Relaxed structures: P4/nmm SnO(001) on I-4 ZnGa2S4(100)

4 cells of SnO(001) on 1 of ZnGa2S4(100), with [110] along [010]; the film is strained by −1.7% and −3.8% in the plane and +2.2% along its normal. The learned potential PET-MAD placed the film on the substrate, for up to three pairs of terminations. DFT then relaxed up to 6 Å on each side of the interface, with the rest of the substrate held and the rest of the film rigid, and the same atoms of each slab alone.

The interface (14 Ga, 40 O, 28 S, 40 Sn and 7 Zn atoms), relaxed in r2SCAN+rVV10:
129
Lattice="5.2788 0 0 0 10.3367 0 0 0 57.6" pbc="T T F"
S 1.373 1.212 7.122
S 3.924 3.956 7.235
Ga 2.604 2.518 8.363
Zn 0.304 0.399 8.845
Ga 4.95 4.748 8.958
S 3.95 6.545 9.875
S 1.383 8.983 9.918
S 3.9 1.396 9.982
S 1.371 3.785 9.967
Zn 2.616 5.214 11.301
Ga 0.016 7.769 11.275
Ga 2.666 10.332 11.266
S 1.312 1.339 12.539
S 4.01 3.832 12.578
S 3.907 8.981 12.612
S 1.33 6.544 12.674
Zn 0 0 13.917
Ga 2.639 2.584 13.917
Ga 0 5.168 13.917
S 3.942 6.524 15.177
S 1.38 8.981 15.22
S 3.976 1.356 15.297
S 1.26 3.813 15.254
Ga 2.639 0 16.556
Zn 2.639 5.168 16.556
Ga 0 7.753 16.556
S 1.302 1.356 17.816
S 4.019 3.813 17.859
S 1.337 6.524 17.936
S 3.899 8.981 17.893
Zn 0 0 19.196
Ga 2.639 2.584 19.196
Ga 0 5.168 19.196
S 3.947 6.548 20.437
S 1.263 3.83 20.535
S 1.376 8.969 20.492
S 3.974 1.339 20.572
Zn 2.644 5.227 21.809
Ga 5.272 7.761 21.835
Ga 2.63 10.314 21.832
S 1.391 1.384 23.095
S 3.912 3.79 23.108
S 3.902 8.968 23.193
S 1.325 6.552 23.251
Zn 5.033 0.358 24.249
Ga 0.27 4.785 24.179
Ga 2.682 2.523 24.699
S 1.366 3.937 25.842
S 3.938 1.227 25.937
Sn 1.327 1.263 28.361
Sn 3.954 3.957 28.381
Sn 1.359 6.527 28.497
Sn 4.032 9.013 28.479
O 2.623 2.607 29.518
O 5.26 2.609 29.498
O 0.045 0.015 29.649
O 2.691 0.01 29.581
O 0.011 5.198 29.619
O 2.646 5.199 29.663
O 0.073 7.772 29.745
O 2.712 7.774 29.707
Sn 3.97 1.346 30.729
Sn 1.316 3.856 30.744
Sn 3.999 6.455 30.866
Sn 1.386 9.103 30.852
Sn 1.351 1.314 33.318
Sn 3.991 3.898 33.318
Sn 1.351 6.482 33.318
Sn 3.991 9.066 33.318
O 0.03 0.022 34.502
O 2.671 0.022 34.503
O 0.032 2.606 34.503
O 2.67 2.606 34.502
O 0.03 5.19 34.502
O 2.671 5.19 34.503
O 0.032 7.774 34.503
O 2.67 7.774 34.502
Sn 3.991 1.315 35.688
Sn 1.352 3.899 35.688
Sn 3.991 6.483 35.688
Sn 1.352 9.067 35.688
Sn 1.351 1.314 38.194
Sn 3.991 3.898 38.194
Sn 1.351 6.482 38.194
Sn 3.991 9.066 38.194
O 0.03 0.022 39.379
O 2.671 0.022 39.38
O 0.032 2.606 39.38
O 2.67 2.606 39.379
O 0.03 5.19 39.379
O 2.671 5.19 39.38
O 0.032 7.774 39.38
O 2.67 7.774 39.379
Sn 3.991 1.315 40.565
Sn 1.352 3.899 40.565
Sn 3.991 6.483 40.565
Sn 1.352 9.067 40.565
Sn 1.351 1.314 43.072
Sn 3.991 3.898 43.072
Sn 1.351 6.482 43.072
Sn 3.991 9.066 43.072
O 0.03 0.022 44.256
O 2.671 0.022 44.257
O 0.032 2.606 44.257
O 2.67 2.606 44.256
O 0.03 5.19 44.256
O 2.671 5.19 44.257
O 0.032 7.774 44.257
O 2.67 7.774 44.256
Sn 3.991 1.315 45.442
Sn 1.352 3.899 45.442
Sn 3.991 6.483 45.442
Sn 1.352 9.067 45.442
Sn 1.351 1.323 48.049
Sn 3.991 3.907 48.049
Sn 1.351 6.491 48.049
Sn 3.991 9.075 48.049
O 0.03 0.03 49.232
O 2.67 0.031 49.235
O 0.031 2.615 49.235
O 2.67 2.614 49.232
O 0.03 5.199 49.232
O 2.67 5.199 49.235
O 0.031 7.783 49.235
O 2.67 7.783 49.232
Sn 3.992 1.323 50.432
Sn 1.353 3.907 50.432
Sn 3.992 6.491 50.432
Sn 1.353 9.075 50.432

The strained slab of P4/nmm SnO(001) alone (40 O and 40 Sn atoms), relaxed in r2SCAN+rVV10:
80
Lattice="5.2788 0 0 0 10.3367 0 0 0 35.84" pbc="T T F"
Sn 1.355 1.308 6.908
Sn 3.994 3.892 6.908
Sn 1.356 6.476 6.907
Sn 3.996 9.06 6.908
O 0.036 0.016 8.099
O 2.675 0.016 8.098
O 0.034 2.6 8.098
O 2.673 2.6 8.098
O 0.035 5.184 8.097
O 2.674 5.184 8.099
O 0.036 7.768 8.098
O 2.676 7.768 8.098
Sn 3.994 1.308 9.284
Sn 1.354 3.891 9.285
Sn 3.995 6.475 9.284
Sn 1.356 9.06 9.284
Sn 1.355 1.302 11.858
Sn 3.995 3.887 11.858
Sn 1.355 6.471 11.858
Sn 3.995 9.055 11.858
O 0.034 0.01 13.043
O 2.675 0.011 13.044
O 0.036 2.595 13.044
O 2.674 2.594 13.043
O 0.034 5.179 13.043
O 2.675 5.179 13.044
O 0.036 7.763 13.044
O 2.674 7.763 13.043
Sn 3.995 1.303 14.229
Sn 1.356 3.887 14.229
Sn 3.995 6.471 14.229
Sn 1.356 9.056 14.229
Sn 1.355 1.302 16.735
Sn 3.995 3.887 16.735
Sn 1.355 6.471 16.735
Sn 3.995 9.055 16.735
O 0.034 0.01 17.92
O 2.675 0.011 17.921
O 0.036 2.595 17.921
O 2.674 2.594 17.92
O 0.034 5.179 17.92
O 2.675 5.179 17.921
O 0.036 7.763 17.921
O 2.674 7.763 17.92
Sn 3.995 1.303 19.106
Sn 1.356 3.887 19.106
Sn 3.995 6.471 19.106
Sn 1.356 9.056 19.106
Sn 1.355 1.302 21.612
Sn 3.995 3.887 21.612
Sn 1.355 6.471 21.612
Sn 3.995 9.055 21.612
O 0.034 0.01 22.797
O 2.675 0.011 22.798
O 0.036 2.595 22.798
O 2.674 2.594 22.797
O 0.034 5.179 22.797
O 2.675 5.179 22.798
O 0.036 7.763 22.798
O 2.674 7.763 22.797
Sn 3.995 1.303 23.983
Sn 1.356 3.887 23.983
Sn 3.995 6.471 23.983
Sn 1.356 9.056 23.983
Sn 1.355 1.311 26.59
Sn 3.995 3.895 26.59
Sn 1.355 6.48 26.59
Sn 3.995 9.064 26.59
O 0.034 0.019 27.773
O 2.674 0.019 27.775
O 0.035 2.604 27.775
O 2.674 2.603 27.773
O 0.034 5.187 27.773
O 2.674 5.188 27.775
O 0.035 7.772 27.775
O 2.674 7.771 27.773
Sn 3.996 1.311 28.973
Sn 1.357 3.896 28.973
Sn 3.996 6.48 28.973
Sn 1.357 9.064 28.973
